Relaxed structures: P-43m Cu3NbS4(100) on Pm-3m SrTiO3(100)

2 cells of Cu3NbS4(100) on 4 of SrTiO3(100), with [011] along [010]; the film is strained by +1.3% and +1.3% in the plane and −0.2% along its normal. The learned potential PET-MAD placed the film on the substrate, for up to three pairs of terminations. DFT then relaxed up to 6 Å on each side of the interface, with the rest of the substrate held and the rest of the film rigid, and the same atoms of each slab alone.

The strained slab of P-43m Cu3NbS4(100) alone (24 Cu, 8 Nb and 32 S atoms), relaxed in r2SCAN+rVV10:
64
Lattice="7.804 0 0 0 7.804 0 0 0 34.56" pbc="T T F"
Cu 5.848 4.661 6.684
S 3.945 4.663 7.84
S 7.751 4.663 7.84
S 3.927 0.762 7.861
S 7.767 0.762 7.861
Nb 1.945 0.762 9.024
Cu 3.943 2.661 9.18
Cu 7.752 2.661 9.18
Nb 5.848 4.664 9.217
Cu 3.942 6.665 9.178
Cu 7.751 6.667 9.18
S 1.945 2.636 10.416
S 1.945 6.692 10.416
S 5.847 2.764 10.524
S 5.846 6.564 10.522
Cu 1.945 0.763 11.803
Cu 5.846 4.666 11.879
S 0.055 0.759 13.237
S 3.835 0.767 13.235
S 3.957 4.661 13.237
S 7.737 4.669 13.235
Nb 1.945 0.759 14.562
Cu 3.893 2.712 14.569
Cu 7.801 2.713 14.557
Nb 5.847 4.662 14.562
Cu 3.899 6.615 14.557
Cu 7.795 6.614 14.569
S 1.938 2.651 15.889
S 5.849 2.771 15.886
S 5.84 6.553 15.889
S 1.947 6.672 15.886
Cu 1.942 0.76 17.279
Cu 5.844 4.662 17.279
S 0.055 0.759 18.672
S 3.835 0.767 18.671
S 3.957 4.661 18.672
S 7.737 4.669 18.671
Nb 1.945 0.759 19.998
Cu 3.893 2.712 20.004
Cu 7.801 2.713 19.993
Nb 5.847 4.662 19.998
Cu 3.899 6.615 19.993
Cu 7.795 6.614 20.004
S 1.938 2.651 21.324
S 5.849 2.771 21.322
S 5.84 6.553 21.324
S 1.947 6.672 21.322
Cu 1.935 0.76 22.676
Cu 5.839 4.663 22.751
S 0.05 0.761 24.045
S 3.828 0.762 24.04
S 3.973 4.665 24.149
S 7.711 4.663 24.147
Nb 1.941 0.762 25.354
Cu 3.941 2.668 25.39
Cu 7.747 2.671 25.387
Cu 3.942 6.661 25.385
Cu 7.75 6.654 25.389
Nb 5.843 4.664 25.538
S 1.936 2.677 26.709
S 5.841 2.687 26.701
S 5.841 6.643 26.697
S 1.942 6.657 26.715
Cu 1.926 0.767 27.875

The interface (24 Cu, 8 Nb, 60 O, 32 S, 20 Sr and 20 Ti atoms), relaxed in r2SCAN+rVV10:
164
Lattice="7.804 0 0 0 7.804 0 0 0 53.76" pbc="T T F"
O 1.948 1.948 6.859
O 5.85 1.948 6.859
O 1.948 5.85 6.859
O 5.85 5.85 6.859
Sr 0.004 0.002 7.068
Sr 3.906 0.002 7.068
Sr 0.004 3.904 7.068
Sr 3.906 3.904 7.068
O 3.901 1.949 8.805
O 7.803 1.949 8.805
Ti 1.952 1.952 8.76
Ti 5.854 1.952 8.76
O 1.95 3.9 8.804
O 5.852 3.9 8.804
Ti 1.952 5.854 8.76
O 3.901 5.851 8.805
Ti 5.854 5.854 8.76
O 7.803 5.851 8.805
O 1.95 7.802 8.804
O 5.852 7.802 8.804
Sr 0.002 0.001 10.813
Sr 3.904 0.001 10.813
O 1.95 1.949 10.771
O 5.852 1.949 10.771
Sr 0.002 3.903 10.813
Sr 3.904 3.903 10.813
O 1.95 5.851 10.771
O 5.852 5.851 10.771
O 1.951 0 12.706
O 5.853 0 12.706
O 0 1.951 12.706
Ti 1.951 1.951 12.706
O 3.902 1.951 12.706
Ti 5.853 1.951 12.706
O 1.951 3.902 12.706
O 5.853 3.902 12.706
O 0 5.853 12.706
Ti 1.951 5.853 12.706
O 3.902 5.853 12.706
Ti 5.853 5.853 12.706
Sr 0 0 14.657
Sr 3.902 0 14.657
O 1.951 1.951 14.657
O 5.853 1.951 14.657
Sr 0 3.902 14.657
Sr 3.902 3.902 14.657
O 1.951 5.853 14.657
O 5.853 5.853 14.657
O 1.951 0 16.608
O 5.853 0 16.608
O 0 1.951 16.608
Ti 1.951 1.951 16.608
O 3.902 1.951 16.608
Ti 5.853 1.951 16.608
O 1.951 3.902 16.608
O 5.853 3.902 16.608
O 0 5.853 16.608
Ti 1.951 5.853 16.608
O 3.902 5.853 16.608
Ti 5.853 5.853 16.608
Sr 0 0 18.559
Sr 3.902 0 18.559
O 1.951 1.951 18.559
O 5.853 1.951 18.559
Sr 0 3.902 18.559
Sr 3.902 3.902 18.559
O 1.951 5.853 18.559
O 5.853 5.853 18.559
O 7.792 1.851 20.504
Ti 1.979 1.972 20.487
O 3.894 2.05 20.487
Ti 5.877 1.958 20.501
O 1.847 3.894 20.507
O 3.896 5.75 20.502
Ti 1.972 5.87 20.496
Ti 5.877 5.877 20.505
O 7.793 5.946 20.495
O 2.043 7.797 20.485
O 5.746 7.8 20.463
O 5.941 3.898 20.56
O 1.954 1.897 22.441
O 1.932 5.863 22.444
Sr 0.024 0.02 22.473
Sr 3.918 0.009 22.473
O 5.809 1.838 22.464
Sr 0.039 3.921 22.515
Sr 3.947 3.953 22.491
O 5.835 5.947 22.477
O 3.878 1.776 24.325
Ti 2.064 2.038 24.305
Ti 5.884 2.055 24.343
O 7.765 2.062 24.29
O 2.073 3.864 24.31
O 5.721 3.865 24.311
O 7.771 5.665 24.331
Ti 2.054 5.89 24.34
O 3.86 5.99 24.323
Ti 5.98 5.905 24.383
O 1.714 7.751 24.426
O 6.166 7.76 24.632
Cu 0.153 0.436 25.694
S 1.668 1.69 26.991
S 5.428 1.821 27.035
S 1.568 5.611 26.976
S 5.649 5.672 27.046
Nb 7.445 1.758 28.15
Nb 3.591 5.654 28.104
Cu 1.55 7.538 28.239
Cu 1.634 3.696 28.269
Cu 5.561 3.743 28.309
Cu 5.499 7.634 28.254
S 7.516 3.644 29.541
S 3.58 3.8 29.515
S 3.534 7.516 29.495
S 7.437 7.705 29.542
Cu 7.481 1.778 30.874
Cu 3.563 5.67 30.856
S 1.559 1.773 32.262
S 5.583 1.764 32.264
S 1.681 5.666 32.264
S 5.461 5.675 32.262
Nb 7.473 1.765 33.589
Cu 1.617 3.718 33.596
Cu 5.525 3.719 33.584
Nb 3.571 5.667 33.589
Cu 1.623 7.621 33.584
Cu 5.519 7.62 33.596
S 7.466 3.657 34.916
S 3.574 3.776 34.913
S 3.564 7.559 34.916
S 7.476 7.678 34.913
Cu 7.47 1.765 36.306
Cu 3.568 5.667 36.306
S 1.559 1.773 37.697
S 5.583 1.764 37.699
S 1.681 5.666 37.699
S 5.461 5.675 37.697
Nb 7.473 1.765 39.025
Cu 1.617 3.718 39.032
Cu 5.525 3.719 39.02
Nb 3.571 5.667 39.025
Cu 1.623 7.621 39.02
Cu 5.519 7.62 39.032
S 3.574 3.776 40.349
S 7.476 7.678 40.349
S 7.466 3.657 40.351
S 3.564 7.559 40.351
Cu 3.561 5.667 41.703
Cu 7.466 1.766 41.778
S 1.676 5.669 43.072
S 5.454 5.67 43.068
S 1.533 1.766 43.174
S 5.599 1.768 43.176
Cu 1.572 3.758 44.416
Cu 5.568 3.765 44.412
Nb 3.567 5.669 44.381
Cu 1.569 7.578 44.414
Cu 5.567 7.575 44.416
Nb 7.469 1.768 44.565
S 7.468 3.746 45.724
S 3.568 3.76 45.742
S 3.562 7.584 45.735
S 7.467 7.594 45.728
Cu 3.553 5.674 46.902
